Relaxed structures from a DFT study of C on Zr's site in HfZrO4 (P21)

They can include metastable forms and reference structures, such as a clean host or a free molecule. Learned potentials proposed many of the starting structures, and made any amorphous part.

A periodic cell (CHf16O64Zr15), relaxed in r2SCAN:
96
Lattice="-0.0046 0 10.5321 10.0993 0 5.2652 -0.0023 10.1551 5.266" pbc="T T T"
O 2.261 1.131 1.992
O 2.76 3.061 3.068
O 5.241 1.261 3.861
O 0.184 6.401 3.865
O 0.141 1.235 4.002
O 0.037 3.933 4.191
O 7.882 0.722 4.545
O 2.832 5.8 4.536
O 2.886 0.671 4.576
Hf 3.861 2.449 5.149
Hf 1.123 0.056 5.417
Hf 1.131 5.087 5.419
O 7.159 3.216 5.91
O 2.193 3.272 5.907
O 2.261 8.524 6.054
O 9.835 1.205 6.418
O 4.838 1.247 6.466
O 4.848 6.318 6.451
O 4.823 3.778 6.68
O 2.159 0.738 7.181
O 7.196 0.696 7.195
O 7.188 5.718 7.18
O 2.167 5.829 7.173
Zr 6.255 2.537 7.707
Zr 1.162 2.565 7.742
Zr 1.164 7.626 7.74
Zr 6.281 7.542 7.752
Zr 8.994 0.109 8.076
Zr 8.977 5.009 8.061
Zr 3.845 5.087 8.069
Zr 3.955 10.084 8.126
O 7.935 3.219 8.581
O 2.881 8.33 8.632
O 7.947 8.34 8.599
O 2.874 3.263 8.678
O 0.171 1.301 9.135
O 5.199 1.257 9.108
O 5.185 6.34 9.133
O 0.157 6.341 9.152
O 0.239 3.805 9.323
O 5.287 3.805 9.3
O 0.217 8.875 9.312
O 5.235 8.876 9.366
O 2.818 0.757 9.84
O 7.834 0.759 9.82
O 7.845 5.883 9.806
O 2.812 5.781 9.853
Hf 3.989 2.489 10.257
Hf 8.959 2.535 10.338
Hf 3.834 7.597 10.384
Hf 8.915 7.623 10.352
Hf 1.089 0.05 10.675
Hf 1.047 5.131 10.731
Hf 6.234 5.083 10.694
Hf 6.256 10.145 10.728
O 7.239 3.301 11.239
O 7.243 8.345 11.237
O 2.191 8.36 11.255
O 2.202 3.074 11.426
O 4.846 1.242 11.726
O 4.837 6.342 11.746
O 9.884 6.365 11.738
O 9.875 1.315 11.803
O 4.806 3.796 11.905
O 9.943 8.89 11.944
O 9.933 3.829 11.993
O 4.864 8.867 11.975
O 2.126 5.776 12.439
O 7.187 0.733 12.454
O 7.187 5.786 12.458
C 2.358 2.431 12.567
Zr 6.23 2.557 12.982
Zr 6.256 7.64 13.028
Zr 1.144 7.66 12.987
Zr 8.891 0.048 13.332
Zr 8.891 5.077 13.339
Zr 3.867 5.164 13.286
Zr 3.821 10.12 13.331
O 7.901 3.278 13.901
O 2.862 8.305 13.91
O 7.939 8.365 13.879
O 5.22 6.35 14.388
O 5.058 3.797 14.572
O 0.187 8.937 14.602
O 5.206 8.876 14.645
O 7.862 5.841 15.099
Hf 8.906 7.652 15.608
Hf 8.954 2.558 15.686
Hf 3.853 7.612 15.666
Hf 6.194 5.039 15.959
Hf 6.237 10.123 15.979
O 7.25 8.351 16.514
O 9.755 3.932 17.03
O 9.895 6.435 17.008
O 9.9 8.943 17.181
O 4.901 8.835 17.26

A periodic cell (CHf16O64Zr15, charge +2), relaxed in r2SCAN:
96
Lattice="-0.0046 0 10.5321 10.0993 0 5.2652 -0.0023 10.1551 5.266" pbc="T T T"
O 2.322 1.131 1.936
O 2.756 3.051 3.065
O 5.228 1.245 3.858
O 0.16 6.336 3.905
O 0.011 3.832 4.216
O 2.809 0.716 4.543
O 7.892 0.772 4.574
O 2.806 5.805 4.552
Hf 3.834 2.47 5.146
Hf 6.227 0.027 5.444
Hf 1.1 5.053 5.439
O 7.135 3.235 5.924
O 2.19 3.291 5.933
O 2.336 8.561 6.097
O 9.836 1.226 6.458
O 4.784 1.255 6.458
O 4.859 6.333 6.48
O 4.792 3.8 6.674
O 2.184 0.687 7.248
O 7.092 0.764 7.191
O 7.2 5.737 7.192
O 2.149 5.847 7.178
Zr 1.161 2.547 7.71
Zr 6.196 2.594 7.708
Zr 6.302 7.532 7.781
Zr 1.19 7.625 7.776
O 10.004 1.422 7.906
Zr 8.965 4.962 8.067
Zr 3.814 5.082 8.076
Zr 3.961 10.072 8.101
O 7.825 3.301 8.649
O 2.853 3.238 8.678
O 2.865 8.361 8.687
O 7.929 8.406 8.684
O 0.153 1.29 9.132
O 5.246 1.271 9.138
O 5.168 6.342 9.147
O 0.183 6.405 9.194
O 0.227 3.831 9.3
O 5.235 3.823 9.312
O 5.245 8.868 9.381
O 0.158 9.025 9.362
O 2.864 0.738 9.849
O 7.97 0.72 9.774
O 7.802 5.949 9.818
O 2.805 5.782 9.864
Hf 3.988 2.489 10.274
Hf 8.812 2.567 10.379
Hf 3.867 7.57 10.384
Hf 8.925 7.613 10.381
Hf 1.051 5.112 10.748
Hf 6.207 5.096 10.688
Hf 1.276 10.031 10.801
O 7.202 3.329 11.255
O 2.222 8.292 11.319
O 2.178 3.086 11.42
O 7.394 8.523 11.4
O 10.03 1.293 11.52
O 4.902 1.238 11.734
O 4.831 6.337 11.768
O 9.873 6.355 11.774
O 4.789 3.791 11.916
O 10.023 8.869 11.941
O 9.874 3.802 12.014
O 4.889 8.86 11.96
O 7.302 0.833 12.411
O 7.179 5.804 12.448
O 2.117 5.725 12.468
C 2.364 2.436 12.55
Zr 6.191 2.575 13.011
Zr 6.205 7.591 13.039
Zr 1.178 7.58 13.085
Zr 8.707 9.976 13.168
Zr 3.85 5.145 13.317
Zr 8.895 0.011 13.35
Zr 8.898 5.133 13.358
Zr 3.882 10.116 13.358
O 7.863 3.335 13.91
O 2.905 8.297 13.934
O 7.903 8.221 13.964
O 5.217 6.337 14.418
O 5.052 3.79 14.579
O 0.232 8.891 14.647
O 5.256 8.878 14.661
O 7.895 5.816 15.142
Hf 8.889 2.639 15.607
Hf 3.887 7.606 15.686
Hf 8.951 7.661 15.689
Hf 1.187 10.151 15.928
Hf 6.201 5.054 15.97
Hf 6.3 10.139 15.993
O 7.318 8.406 16.591
O 9.721 3.905 17.018
O 9.91 6.409 17.049
O 4.96 8.85 17.275
O 9.958 8.896 17.292

A periodic cell (CHf16O64Zr15, charge +4), relaxed in r2SCAN:
96
Lattice="-0.0046 0 10.5321 10.0993 0 5.2652 -0.0023 10.1551 5.266" pbc="T T T"
O 2.317 2.871 3.257
C 1.123 2.7 3.628
O 0.501 1.562 3.785
O 0.171 6.28 3.89
O 5.272 1.282 3.971
O 0.386 3.728 4.045
O 2.82 5.89 4.528
O 2.917 0.636 4.564
O 7.917 0.711 4.555
Hf 3.875 2.439 5.259
Hf 6.282 0.002 5.482
Hf 1.206 5.192 5.516
O 7.174 3.23 5.955
O 2.209 3.362 6.044
O 2.281 8.597 6.048
O 9.914 1.272 6.4
O 4.883 1.26 6.549
O 4.898 6.298 6.457
O 4.803 3.768 6.762
O 2.209 9.754 6.955
O 7.231 0.711 7.211
O 2.234 0.846 7.187
O 7.217 5.722 7.161
O 2.206 5.929 7.155
Zr 1.003 2.592 7.635
Zr 6.289 7.558 7.733
Zr 6.252 2.566 7.752
Zr 1.171 7.741 7.803
Zr 8.995 0.108 7.944
Zr 8.952 5.058 7.946
Zr 3.881 5.185 8.106
Zr 4.016 10.035 8.191
O 8.03 3.227 8.601
O 7.964 8.292 8.598
O 2.989 8.213 8.67
O 2.674 3.336 8.901
O 0.119 1.316 9.046
O 5.283 1.25 9.191
O 0.113 3.89 9.178
O 5.26 6.35 9.157
O 0.185 6.467 9.163
O 5.22 3.801 9.337
O 5.309 8.882 9.336
O 0.24 9.075 9.306
O 8.014 0.74 9.823
O 7.897 5.764 9.824
O 2.841 5.862 9.821
O 2.843 0.766 9.875
O 2.271 3.378 10.334
Hf 4.073 2.409 10.427
Hf 8.762 2.562 10.413
Hf 3.887 7.597 10.416
Hf 8.903 7.58 10.361
Hf 1.014 0.102 10.538
Hf 1.062 5.185 10.633
Hf 6.219 5.095 10.69
Hf 1.262 10.122 10.803
O 7.09 3.227 11.226
O 7.237 8.325 11.219
O 2.234 8.371 11.323
O 9.933 1.314 11.66
O 4.827 1.178 11.842
O 9.796 3.874 11.827
O 4.827 6.316 11.772
O 9.934 6.417 11.79
O 9.893 8.907 11.868
O 4.699 3.735 12.005
O 4.883 8.882 11.974
O 7.22 0.792 12.443
O 2.113 5.717 12.408
O 7.173 5.785 12.426
Zr 1.167 7.588 13.038
Zr 6.296 7.652 13.008
Zr 6.164 2.562 13.091
Zr 3.839 5.17 13.294
Zr 8.869 5.177 13.347
Zr 3.86 10.13 13.384
O 8.007 8.382 13.836
O 7.79 3.385 13.937
O 2.883 8.334 13.968
O 5.238 6.35 14.393
O 4.935 3.798 14.636
O 0.191 8.863 14.579
O 5.306 8.88 14.615
O 7.864 5.918 15.094
Hf 8.943 2.6 15.648
Hf 4.025 7.594 15.606
Hf 8.945 7.733 15.611
Hf 6.226 5.021 15.938
Hf 6.299 10.137 15.991
O 7.313 8.422 16.544
O 9.835 3.933 16.98
O 9.88 6.461 17.015
O 4.924 8.818 17.203
O 9.972 8.936 17.216
Zr 8.848 10.131 18.574

A periodic cell (CHf16O64Zr15, charge -2), relaxed in r2SCAN:
96
Lattice="-0.0046 0 10.5321 10.0993 0 5.2652 -0.0023 10.1551 5.266" pbc="T T T"
Zr 3.73 0.061 2.769
O 2.841 3.212 3.262
O 0.187 6.441 3.849
O 5.232 1.348 3.878
O 0.146 1.305 4.008
O 0.038 3.996 4.218
O 7.873 0.778 4.536
O 2.889 5.735 4.534
O 2.879 0.713 4.614
Hf 3.893 2.543 5.151
Hf 6.215 0.035 5.404
Hf 1.111 0.104 5.399
Hf 1.154 5.155 5.441
O 2.051 8.069 5.752
O 7.196 3.272 5.935
O 2.195 3.288 5.951
O 9.84 1.261 6.416
O 4.837 1.286 6.472
O 4.842 6.349 6.464
O 4.838 3.81 6.704
O 2.127 0.73 7.21
O 7.194 0.714 7.173
O 2.133 5.761 7.235
O 7.193 5.786 7.206
O 1.863 9.966 7.316
Zr 1.162 2.604 7.742
Zr 6.265 2.551 7.718
Zr 6.188 7.648 7.743
Zr 1.214 7.776 7.651
Zr 9.031 0.161 8.043
Zr 3.829 5.112 8.107
Zr 8.983 5.056 8.059
O 7.953 3.248 8.568
O 2.964 8.12 8.612
O 7.909 8.376 8.582
O 2.875 3.223 8.719
O 5.191 1.283 9.104
O 0.174 1.355 9.145
O 5.215 6.366 9.148
O 0.186 6.434 9.154
O 5.29 3.819 9.33
O 0.272 3.872 9.326
O 0.182 8.947 9.293
O 5.208 8.946 9.303
O 7.835 0.795 9.798
O 7.868 5.867 9.824
O 2.848 0.667 9.897
O 2.866 5.699 9.919
Hf 3.978 2.488 10.307
Hf 8.967 2.587 10.341
Hf 8.895 7.651 10.33
Hf 3.853 7.636 10.367
Hf 1.085 0.011 10.724
Hf 6.242 5.104 10.706
Hf 1.029 5.241 10.71
O 7.252 3.324 11.242
O 7.171 8.343 11.178
O 2.153 8.366 11.197
O 4.899 1.263 11.702
O 2.395 2.77 11.69
O 4.85 6.376 11.747
O 9.868 6.39 11.744
O 9.87 1.36 11.806
O 9.761 8.891 11.838
O 4.849 3.828 11.947
O 4.834 8.918 11.918
O 9.932 3.867 11.998
O 7.196 0.744 12.444
O 2.118 5.818 12.437
O 7.2 5.824 12.47
C 2.78 2.313 12.868
Zr 6.254 2.576 13.021
Zr 1.141 7.712 12.974
Zr 6.25 7.696 12.988
Zr 8.899 0.091 13.342
Zr 3.872 5.197 13.292
Zr 8.928 5.153 13.328
Zr 3.822 10.152 13.318
O 2.919 8.288 13.81
O 7.942 3.316 13.896
O 7.927 8.395 13.864
O 5.241 6.401 14.388
O 0.167 8.969 14.541
O 5.155 3.871 14.602
O 5.231 8.92 14.575
O 7.894 5.874 15.109
Hf 3.869 7.607 15.614
Hf 8.898 7.718 15.591
Hf 8.989 2.608 15.688
Hf 6.23 5.096 15.989
Hf 6.23 10.152 15.954
O 7.201 8.372 16.496
O 9.814 3.988 17.025
O 9.87 6.503 17.015
O 4.776 8.883 17.169
O 9.873 8.994 17.152

A periodic cell (CHf16O64Zr15, charge -4), relaxed in r2SCAN:
96
Lattice="-0.0046 0 10.5321 10.0993 0 5.2652 -0.0023 10.1551 5.266" pbc="T T T"
O 0.241 6.454 3.822
O 5.227 1.261 3.873
O 0.109 1.317 3.994
O 0.009 4.006 4.234
O 7.84 0.734 4.543
O 2.847 0.757 4.555
Hf 3.847 2.518 5.053
Hf 1.105 0.153 5.405
Hf 1.182 5.142 5.426
O 2.102 8.059 5.817
O 7.133 3.205 5.92
O 2.181 3.265 5.906
O 9.771 1.218 6.439
O 4.787 1.265 6.441
O 4.842 6.307 6.453
O 4.819 3.79 6.671
O 7.148 0.683 7.21
O 2.108 0.76 7.222
O 2.141 5.723 7.223
O 7.198 5.756 7.201
O 2.027 10.087 7.319
Zr 6.226 2.538 7.713
Zr 1.213 7.734 7.688
Zr 1.171 2.623 7.792
Zr 6.23 7.574 7.768
Zr 3.816 0.004 8.065
Zr 8.989 0.13 8.078
Zr 3.846 5.07 8.091
Zr 8.987 5.059 8.072
Zr 3.835 10.033 8.135
O 7.898 3.252 8.604
O 7.939 8.352 8.59
O 2.934 3.175 8.65
O 2.968 8.073 8.678
O 0.103 6.516 9.013
O 5.189 1.263 9.13
O 5.215 6.314 9.132
O 0.163 1.361 9.164
O 5.287 3.794 9.325
O 0.201 8.97 9.32
O 0.305 3.887 9.382
O 5.206 8.857 9.382
O 7.818 0.778 9.83
O 7.885 5.898 9.808
O 2.844 0.677 9.876
O 2.875 5.604 9.899
Hf 8.964 2.577 10.347
Hf 3.951 2.471 10.368
Hf 8.944 7.661 10.355
Hf 3.707 7.445 10.516
Hf 6.294 5.059 10.684
Hf 6.192 10.136 10.714
Hf 1.126 0.072 10.799
Hf 1.306 4.879 11.127
O 7.239 8.354 11.217
O 2.173 8.572 11.192
O 7.285 3.284 11.266
O 2.158 2.723 11.374
O 4.986 6.293 11.71
O 9.906 6.374 11.686
O 4.825 1.193 11.759
O 9.845 1.358 11.827
O 4.941 3.74 11.908
O 9.834 8.884 11.904
O 9.955 3.86 12.012
O 4.851 8.847 11.995
O 2.447 6.33 12.265
O 7.179 0.695 12.46
C 2.226 3.62 12.513
O 7.282 5.8 12.465
Zr 6.257 2.528 13.033
Zr 6.276 7.632 13.017
Zr 1.152 7.787 12.96
Zr 3.846 5.046 13.206
Zr 8.898 0.086 13.373
Zr 8.995 5.136 13.363
O 2.879 3.164 13.635
O 7.954 3.27 13.901
O 2.879 8.386 13.886
O 7.93 8.389 13.906
O 5.285 6.377 14.4
O 5.199 3.816 14.578
O 5.223 8.898 14.616
O 0.173 9.005 14.603
O 2.881 5.718 14.997
O 7.907 5.834 15.133
Hf 3.875 7.561 15.584
Hf 8.969 7.631 15.597
Hf 8.96 2.6 15.679
Hf 6.219 5.065 15.964
Hf 6.224 10.104 15.979
O 7.232 8.322 16.5
O 9.592 3.947 17.031
O 10.024 6.413 17.024
O 4.829 8.807 17.223
O 9.852 8.981 17.162

A periodic cell (CHf16O64Zr15, charge -3, atomic moments summing to 0.7 μB), relaxed in r2SCAN:
96
Lattice="-0.0046 0 10.5321 10.0993 0 5.2652 -0.0023 10.1551 5.266" pbc="T T T"
Zr 3.73 0.059 2.71
O 5.21 1.336 3.835
O 0.2 6.436 3.859
O 0.136 1.287 4.003
O 0.039 3.988 4.217
O 2.859 0.744 4.535
O 7.859 0.773 4.532
O 2.91 5.719 4.552
Hf 3.873 2.547 5.072
Hf 6.205 0.042 5.41
Hf 1.123 0.105 5.394
Hf 1.169 5.142 5.444
O 2.058 8.039 5.773
O 7.177 3.243 5.948
O 2.19 3.265 5.912
O 9.828 1.239 6.42
O 4.817 1.301 6.433
O 4.851 6.345 6.476
O 4.84 3.815 6.714
O 2.142 0.726 7.212
O 7.176 0.701 7.186
O 2.14 5.728 7.242
O 7.2 5.786 7.218
O 1.849 9.932 7.343
Zr 6.192 7.639 7.743
Zr 1.22 7.744 7.677
Zr 6.224 2.543 7.751
Zr 1.185 2.603 7.761
Zr 3.837 0.013 8.068
Zr 9.023 0.141 8.052
Zr 3.833 5.081 8.136
Zr 8.973 5.056 8.076
O 7.918 3.257 8.595
O 2.995 8.131 8.594
O 7.92 8.357 8.589
O 2.891 3.216 8.69
O 0.177 1.339 9.149
O 5.161 1.275 9.111
O 0.191 6.413 9.152
O 5.239 6.359 9.154
O 0.263 3.855 9.336
O 0.189 8.929 9.31
O 5.21 8.953 9.294
O 5.255 3.802 9.388
O 7.838 0.804 9.787
O 7.879 5.862 9.841
O 2.866 5.754 9.913
O 2.821 0.695 9.977
Hf 8.98 2.582 10.347
Hf 8.898 7.634 10.344
Hf 3.858 7.632 10.364
Hf 3.888 2.481 10.475
Hf 6.243 5.085 10.714
Hf 1.111 5.115 10.796
O 2.181 8.403 11.198
O 7.173 8.351 11.182
O 7.29 3.323 11.259
O 2.205 3.305 11.429
O 4.998 1.219 11.7
O 4.87 6.376 11.743
O 9.882 6.373 11.746
O 9.889 1.344 11.801
O 4.839 8.928 11.932
O 9.76 8.864 11.862
O 4.924 3.833 11.978
O 9.952 3.856 12.005
O 7.247 0.721 12.435
C 2.681 2.515 12.518
O 7.223 5.832 12.48
O 2.161 5.884 12.466
Zr 6.281 2.553 13.019
Zr 1.158 7.707 12.974
Zr 6.259 7.685 12.992
Zr 8.921 0.075 13.345
Zr 8.953 5.14 13.346
Zr 3.894 5.163 13.303
O 2.913 3.252 13.632
O 2.912 8.323 13.842
O 7.955 3.302 13.906
O 7.929 8.387 13.886
O 5.256 6.39 14.399
O 5.2 3.861 14.621
O 5.234 8.906 14.578
O 0.167 8.955 14.564
O 7.902 5.851 15.124
Hf 3.872 7.587 15.62
Hf 8.929 7.667 15.602
Hf 8.972 2.603 15.691
Hf 6.258 10.133 15.931
Hf 6.233 5.08 16.006
Hf 1.068 10.146 16.016
O 7.216 8.347 16.501
O 9.721 3.974 17.044
O 9.919 6.464 17.02
O 4.775 8.872 17.164
O 9.884 8.971 17.158

A periodic cell (CHf16O64Zr15, charge -1, atomic moments summing to 0.7 μB), relaxed in r2SCAN:
96
Lattice="-0.0046 0 10.5321 10.0993 0 5.2652 -0.0023 10.1551 5.266" pbc="T T T"
O 2.289 1.109 1.91
O 5.236 1.249 3.843
O 0.19 6.402 3.866
O 0.136 1.226 4.002
O 0.03 3.934 4.192
O 7.872 0.725 4.545
O 2.837 5.798 4.545
O 2.872 0.681 4.553
Hf 3.852 2.457 5.101
Hf 1.124 0.058 5.416
Hf 1.136 5.081 5.417
O 7.151 3.206 5.922
O 2.193 3.267 5.888
O 2.26 8.512 6.054
O 9.805 1.202 6.428
O 4.823 1.255 6.444
O 4.847 6.319 6.458
O 4.824 3.783 6.687
O 2.157 0.732 7.176
O 7.178 0.689 7.204
O 7.188 5.726 7.193
O 2.166 5.819 7.174
Zr 6.226 2.532 7.728
Zr 1.167 7.615 7.749
Zr 1.173 2.565 7.753
Zr 6.272 7.553 7.759
Zr 8.986 0.105 8.076
Zr 8.968 5.013 8.07
Zr 3.843 5.071 8.083
Zr 3.919 10.106 8.089
O 7.911 3.227 8.592
O 2.878 3.258 8.65
O 2.882 8.33 8.627
O 7.952 8.338 8.602
O 0.178 1.303 9.15
O 5.183 1.254 9.11
O 0.156 6.335 9.149
O 5.19 6.335 9.136
O 0.227 3.806 9.32
O 5.263 3.799 9.337
O 0.215 8.868 9.322
O 5.236 8.873 9.361
O 2.813 0.747 9.83
O 7.833 0.767 9.814
O 7.85 5.888 9.817
O 2.806 5.795 9.851
Hf 8.962 2.535 10.338
Hf 3.931 2.485 10.351
Hf 3.84 7.6 10.382
Hf 8.92 7.626 10.357
Hf 1.1 0.068 10.714
Hf 6.233 5.076 10.698
Hf 6.245 10.147 10.725
Hf 1.066 5.089 10.757
O 7.249 8.353 11.241
O 2.117 3.15 11.321
O 7.266 3.307 11.251
O 2.197 8.367 11.254
O 4.915 1.212 11.716
O 4.838 6.34 11.743
O 9.889 6.362 11.736
O 9.879 1.314 11.804
O 4.862 3.808 11.922
O 9.947 3.828 11.997
O 4.863 8.869 11.974
O 9.948 8.885 11.959
O 7.223 0.723 12.448
C 2.556 2.446 12.404
O 2.138 5.786 12.445
O 7.196 5.795 12.465
Zr 6.245 2.54 12.984
Zr 6.251 7.635 13.027
Zr 1.154 7.66 12.991
Zr 8.91 0.046 13.347
Zr 3.865 5.126 13.293
Zr 8.899 5.074 13.341
Zr 3.825 10.136 13.335
O 2.852 3.092 13.529
O 7.909 3.273 13.904
O 2.869 8.306 13.91
O 7.934 8.361 13.887
O 5.225 6.342 14.394
O 5.105 3.798 14.592
O 0.196 8.939 14.618
O 5.211 8.869 14.64
O 7.867 5.831 15.108
Hf 8.914 7.635 15.613
Hf 8.946 2.562 15.694
Hf 3.855 7.607 15.664
Hf 6.195 5.035 15.972
Hf 6.248 10.114 15.97
O 7.255 8.337 16.517
O 9.707 3.941 17.034
O 9.908 6.429 17.014
O 9.905 8.94 17.188
O 4.897 8.83 17.254

A periodic cell (CHf16O64Zr15, charge +1, atomic moments summing to 0.9 μB), relaxed in r2SCAN:
96
Lattice="-0.0046 0 10.5321 10.0993 0 5.2652 -0.0023 10.1551 5.266" pbc="T T T"
O 2.402 3.398 3.037
O 5.254 1.269 3.896
O 0.228 6.407 3.869
O 0.127 1.276 3.964
O 7.862 0.665 4.48
O 2.844 0.778 4.46
O 2.856 5.836 4.531
Hf 3.888 2.453 5.189
Hf 1.132 0.079 5.36
Hf 1.186 5.103 5.496
O 2.237 3.297 5.939
O 2.176 8.37 5.882
O 7.296 3.307 5.983
O 9.879 1.304 6.393
O 4.885 6.308 6.441
O 4.851 1.251 6.487
O 4.893 3.767 6.708
O 7.238 0.739 7.126
O 2.199 0.759 7.112
O 7.215 5.741 7.191
O 2.204 5.87 7.195
O 2.024 10.103 7.215
Zr 6.272 7.553 7.738
Zr 1.188 7.732 7.707
Zr 1.226 2.509 7.779
Zr 6.274 2.529 7.76
Zr 9.017 0.133 8.045
Zr 3.873 5.111 8.057
Zr 3.925 10.054 8.116
Zr 8.954 5.069 8.204
O 7.979 3.232 8.556
O 2.974 8.18 8.616
O 7.958 8.307 8.57
O 2.841 3.329 8.707
O 0.107 1.293 9.053
O 5.174 1.265 9.136
O 5.24 6.327 9.136
O 0.221 6.377 9.134
O 5.287 3.789 9.333
O 0.221 8.906 9.274
O 5.243 8.873 9.337
O 0.046 3.832 9.628
O 9.994 4.006 9.704
O 2.751 0.836 9.811
O 7.795 0.766 9.759
O 7.869 5.882 9.807
O 2.888 5.775 9.854
Hf 3.954 2.522 10.319
Hf 8.906 2.487 10.375
Hf 3.859 7.589 10.393
Hf 8.949 7.643 10.355
Hf 1.055 0.052 10.633
Hf 1.142 5.215 10.634
Hf 6.242 5.086 10.706
Hf 6.219 10.119 10.719
O 7.225 3.296 11.241
O 7.226 8.331 11.202
O 2.206 8.412 11.2
O 2.19 3.228 11.329
O 4.895 6.351 11.75
O 4.755 1.234 11.759
O 9.884 1.284 11.761
O 9.907 6.382 11.752
O 9.839 8.911 11.849
O 4.794 3.808 11.93
O 4.876 8.886 11.955
O 10.039 3.835 12.206
O 7.167 0.75 12.415
O 0.468 3.913 12.43
O 2.241 5.921 12.363
C 1.68 3.452 12.531
O 7.226 5.788 12.454
Zr 6.173 2.551 12.988
Zr 6.305 7.648 13
Zr 1.179 7.654 12.959
Zr 3.898 5.208 13.307
Zr 3.834 10.125 13.331
Zr 8.907 5.089 13.377
O 7.817 3.286 13.897
O 2.884 8.337 13.882
O 7.971 8.372 13.863
O 5.263 6.363 14.393
O 0.182 8.934 14.531
O 5.013 3.799 14.595
O 5.238 8.888 14.597
O 7.872 5.878 15.1
Hf 8.811 2.389 15.578
Hf 3.931 7.587 15.618
Hf 8.914 7.652 15.599
Hf 6.242 5.046 15.98
Hf 6.207 10.136 15.968
O 7.263 8.39 16.502
O 9.869 6.32 17.001
O 9.914 8.896 17.125
O 4.869 8.824 17.194
Zr 8.878 10.139 18.507

A periodic cell (CHf16O64Zr15, charge +3, atomic moments summing to 0.9 μB), relaxed in r2SCAN:
96
Lattice="-0.0046 0 10.5321 10.0993 0 5.2652 -0.0023 10.1551 5.266" pbc="T T T"
O 2.231 1.106 1.965
O 2.754 3.03 3.054
O 5.234 1.244 3.865
O 0.157 6.325 3.902
O 0.012 3.814 4.223
O 2.805 5.805 4.546
O 2.808 0.715 4.553
O 7.913 0.794 4.591
Hf 3.836 2.471 5.151
Hf 6.235 0.029 5.443
Hf 1.102 5.054 5.435
O 7.132 3.223 5.919
O 2.187 3.291 5.936
O 2.34 8.551 6.079
O 9.727 1.244 6.522
O 4.798 1.257 6.463
O 4.872 6.332 6.481
O 4.79 3.799 6.666
O 7.088 0.743 7.214
O 7.204 5.716 7.201
O 2.152 5.853 7.173
O 2.196 0.692 7.261
Zr 1.17 2.558 7.712
Zr 6.192 2.587 7.7
O 9.939 1.584 7.834
Zr 6.307 7.527 7.784
Zr 1.201 7.632 7.77
Zr 8.975 4.952 8.056
Zr 3.818 5.086 8.069
Zr 3.963 10.074 8.111
O 7.886 3.217 8.621
O 2.867 3.237 8.682
O 2.863 8.367 8.685
O 7.923 8.425 8.696
O 5.257 1.269 9.149
O 5.169 6.345 9.149
O 0.166 1.299 9.16
O 0.191 6.435 9.197
O 5.267 3.822 9.293
O 0.233 3.855 9.269
O 5.249 8.869 9.381
O 0.144 9.076 9.357
O 7.987 0.698 9.781
O 7.804 5.942 9.807
O 2.885 0.726 9.863
O 2.812 5.779 9.859
Hf 4.003 2.5 10.267
Hf 8.807 2.571 10.428
Hf 3.865 7.571 10.377
Hf 8.921 7.607 10.37
Hf 1.054 5.12 10.733
Hf 6.202 5.105 10.685
Hf 1.285 10.027 10.827
O 7.186 3.334 11.246
O 2.217 8.282 11.317
O 2.177 3.051 11.409
O 7.42 8.54 11.428
O 10.026 1.289 11.557
O 4.878 1.241 11.753
O 4.824 6.34 11.772
O 9.88 6.378 11.772
O 4.781 3.797 11.9
O 4.893 8.862 11.948
O 9.867 3.812 12.012
O 10.04 8.919 11.951
O 7.304 0.845 12.413
O 7.179 5.815 12.435
C 2.345 2.417 12.546
O 2.113 5.707 12.463
Zr 6.17 2.58 13.008
Zr 6.179 7.577 13.032
Zr 1.191 7.563 13.088
Zr 8.643 9.889 13.201
Zr 8.904 0.018 13.35
Zr 3.843 5.137 13.317
Zr 8.901 5.168 13.349
Zr 3.898 10.113 13.359
O 7.853 3.361 13.887
O 2.917 8.296 13.929
O 7.902 8.178 13.969
O 5.219 6.327 14.419
O 5.047 3.785 14.571
O 0.24 8.881 14.644
O 5.271 8.872 14.658
O 7.91 5.805 15.151
Hf 8.866 2.684 15.539
Hf 3.902 7.596 15.683
Hf 8.959 7.657 15.712
Hf 1.221 10.125 15.901
Hf 6.207 5.051 15.97
Hf 6.295 10.136 16.007
O 7.322 8.403 16.596
O 9.724 3.898 16.989
O 9.911 6.401 17.055
O 4.963 8.852 17.277
O 9.963 8.888 17.301
